Relaxed structures: I4/mmm Pt2Si(101) on Fm-3m Cu(110)

5 cells of Pt2Si(101) on 8 of Cu(110), with [10-1] along [001]; the film is strained by +2.5% and +0.0% in the plane and −1.3% along its normal. The learned potential PET-MAD placed the film on the substrate, for up to three pairs of terminations. DFT then relaxed up to 6 Å on each side of the interface, with the rest of the substrate held and the rest of the film rigid, and the same atoms of each slab alone.

The interface (80 Cu, 40 Pt and 20 Si atoms), relaxed in r2SCAN+rVV10:
140
Lattice="0 7.1388 0 -10.0957 -3.5694 0 0 0 38.4" pbc="T T F"
Cu -8.83 -1.787 7.436
Cu -6.306 -1.787 7.436
Cu -8.83 1.783 7.436
Cu -6.306 1.783 7.436
Cu -3.782 1.783 7.436
Cu -1.258 1.783 7.436
Cu -3.782 5.352 7.436
Cu -1.258 5.352 7.436
Cu -10.092 -0.002 8.572
Cu -7.568 -0.002 8.572
Cu -5.044 -0.002 8.572
Cu -2.52 -0.002 8.572
Cu -10.092 3.568 8.572
Cu -7.568 3.568 8.572
Cu -5.044 3.568 8.572
Cu -2.52 3.568 8.572
Cu -8.829 -1.784 9.869
Cu -6.305 -1.785 9.869
Cu -8.829 1.785 9.869
Cu -6.305 1.785 9.869
Cu -3.781 1.785 9.869
Cu -1.257 1.785 9.869
Cu -3.781 5.354 9.869
Cu -1.257 5.354 9.869
Cu -10.094 -3.569 11.104
Cu -10.094 0 11.104
Cu -7.57 0 11.104
Cu -5.046 0 11.104
Cu -2.523 0 11.104
Cu -7.57 3.569 11.104
Cu -5.046 3.569 11.104
Cu -2.523 3.569 11.104
Cu -8.834 -1.785 12.342
Cu -6.31 -1.785 12.342
Cu -8.834 1.785 12.342
Cu -6.31 1.785 12.342
Cu -3.786 1.785 12.342
Cu -1.262 1.785 12.342
Cu -3.786 5.354 12.342
Cu -1.262 5.354 12.342
Cu -7.572 0 13.594
Cu -5.049 0.001 13.594
Cu -2.525 -0.007 13.611
Cu -0.002 0.002 13.595
Cu -7.574 3.568 13.592
Cu -5.046 3.567 13.602
Cu -2.526 3.575 13.6
Cu -0.003 3.566 13.601
Cu -6.314 -1.79 14.821
Cu -8.833 1.78 14.822
Cu -3.789 1.78 14.839
Cu -1.263 1.781 14.842
Cu -8.841 -1.781 14.867
Cu -6.308 1.79 14.867
Cu -3.782 5.355 14.871
Cu -1.27 5.354 14.866
Cu -7.57 -0.001 16.083
Cu -5.056 -0.027 16.081
Cu -2.528 0.019 16.14
Cu -2.528 3.542 16.096
Cu -7.58 3.572 16.083
Cu -5.048 3.594 16.106
Cu -0.006 3.594 16.107
Cu 0 7.111 16.082
Cu -6.348 -1.793 17.314
Cu -8.798 1.776 17.313
Cu -3.879 1.772 17.323
Cu -1.177 1.776 17.327
Cu -8.86 -1.784 17.394
Cu -6.298 1.787 17.392
Cu -3.724 5.348 17.415
Cu -1.335 5.344 17.402
Cu -5.078 -0.13 18.53
Cu -7.578 -0.008 18.546
Cu -2.533 3.315 18.549
Cu -10.076 3.424 18.529
Cu -10.083 0.152 18.61
Cu -7.574 3.574 18.55
Cu -5.075 3.703 18.602
Cu -2.527 0.293 18.679
Pt -6.515 -1.759 20.117
Pt -8.599 1.806 20.116
Pt -4.452 1.769 20.1
Pt -0.56 1.763 20.094
Pt -2.499 5.319 20.059
Si -8.599 -0.625 20.695
Si -6.514 2.947 20.69
Si -4.484 -0.629 20.787
Si -0.522 6.509 20.798
Si -2.503 2.953 20.867
Pt -8.564 -2.974 21.613
Pt -6.539 0.599 21.611
Pt -4.521 4.138 21.637
Pt -0.487 4.132 21.64
Pt -2.504 0.54 21.66
Pt -8.55 -0.605 23.203
Pt -4.534 -0.609 23.235
Pt -6.547 2.965 23.202
Pt -0.471 6.529 23.239
Pt -2.503 2.961 23.266
Si -8.553 -2.964 24.019
Si -6.546 0.606 24.018
Si -4.534 4.165 24.037
Si -0.471 4.164 24.039
Si -2.503 0.586 24.051
Pt -6.541 -1.768 24.819
Pt -8.56 1.801 24.819
Pt -4.522 1.801 24.819
Pt -0.483 1.801 24.819
Pt -2.502 5.37 24.819
Pt -8.56 -2.835 26.46
Pt -6.541 0.735 26.46
Pt -2.503 0.735 26.46
Pt -4.522 4.304 26.46
Pt -0.483 4.304 26.46
Si -6.541 -1.631 27.243
Si -8.56 1.938 27.243
Si -4.522 1.938 27.243
Si -0.484 1.938 27.243
Si -2.503 5.507 27.243
Pt -8.561 -0.422 28.057
Pt -4.522 -0.422 28.057
Pt -6.542 3.147 28.057
Pt -2.503 3.147 28.057
Pt -0.484 6.716 28.057
Pt -6.542 -1.607 29.627
Pt -8.561 1.962 29.627
Pt -4.522 1.962 29.627
Pt -0.484 1.962 29.627
Pt -2.503 5.531 29.627
Si -8.56 -0.435 30.578
Si -4.522 -0.435 30.578
Si -6.541 3.134 30.578
Si -2.503 3.134 30.578
Si -0.483 6.704 30.578
Pt -8.561 -2.806 30.996
Pt -6.542 0.763 30.996
Pt -2.504 0.763 30.996
Pt -4.523 4.333 30.996
Pt -0.485 4.333 30.996

The strained slab of I4/mmm Pt2Si(101) alone (40 Pt and 20 Si atoms), relaxed in r2SCAN+rVV10:
60
Lattice="0 7.1388 0 -10.0957 -3.5694 0 0 0 24" pbc="T T F"
Pt -6.544 -1.773 6.653
Pt -8.563 1.796 6.653
Pt -4.524 1.796 6.653
Pt -0.486 1.796 6.653
Pt -2.505 5.366 6.653
Si -8.56 -0.573 7.091
Si -4.522 -0.573 7.091
Si -6.541 2.997 7.091
Si -2.503 2.997 7.091
Si -0.484 6.566 7.091
Pt -8.56 -2.967 8.014
Pt -6.541 0.602 8.014
Pt -2.503 0.602 8.014
Pt -4.522 4.172 8.014
Pt -0.484 4.172 8.014
Pt -8.559 -0.595 9.588
Pt -4.521 -0.595 9.588
Pt -6.54 2.975 9.588
Pt -2.502 2.975 9.588
Pt -0.483 6.544 9.588
Si -8.561 -2.967 10.395
Si -6.542 0.602 10.395
Si -2.503 0.602 10.395
Si -4.522 4.172 10.395
Si -0.484 4.172 10.395
Pt -6.542 -1.772 11.182
Pt -8.561 1.798 11.182
Pt -4.523 1.798 11.182
Pt -0.484 1.798 11.182
Pt -2.503 5.367 11.182
Pt -8.561 -2.838 12.823
Pt -6.542 0.731 12.823
Pt -2.503 0.731 12.823
Pt -4.523 4.301 12.823
Pt -0.484 4.301 12.823
Si -6.542 -1.635 13.606
Si -8.561 1.935 13.606
Si -4.523 1.935 13.606
Si -0.485 1.935 13.606
Si -2.504 5.504 13.606
Pt -8.562 -0.426 14.42
Pt -4.523 -0.426 14.42
Pt -6.542 3.144 14.42
Pt -2.504 3.144 14.42
Pt -0.485 6.713 14.42
Pt -6.542 -1.611 15.99
Pt -8.562 1.959 15.99
Pt -4.523 1.959 15.99
Pt -0.485 1.959 15.99
Pt -2.504 5.528 15.99
Si -8.561 -0.438 16.941
Si -4.523 -0.438 16.941
Si -6.542 3.131 16.941
Si -2.504 3.131 16.941
Si -0.484 6.7 16.941
Pt -8.562 -2.809 17.359
Pt -6.543 0.76 17.359
Pt -2.505 0.76 17.359
Pt -4.524 4.329 17.359
Pt -0.486 4.33 17.359
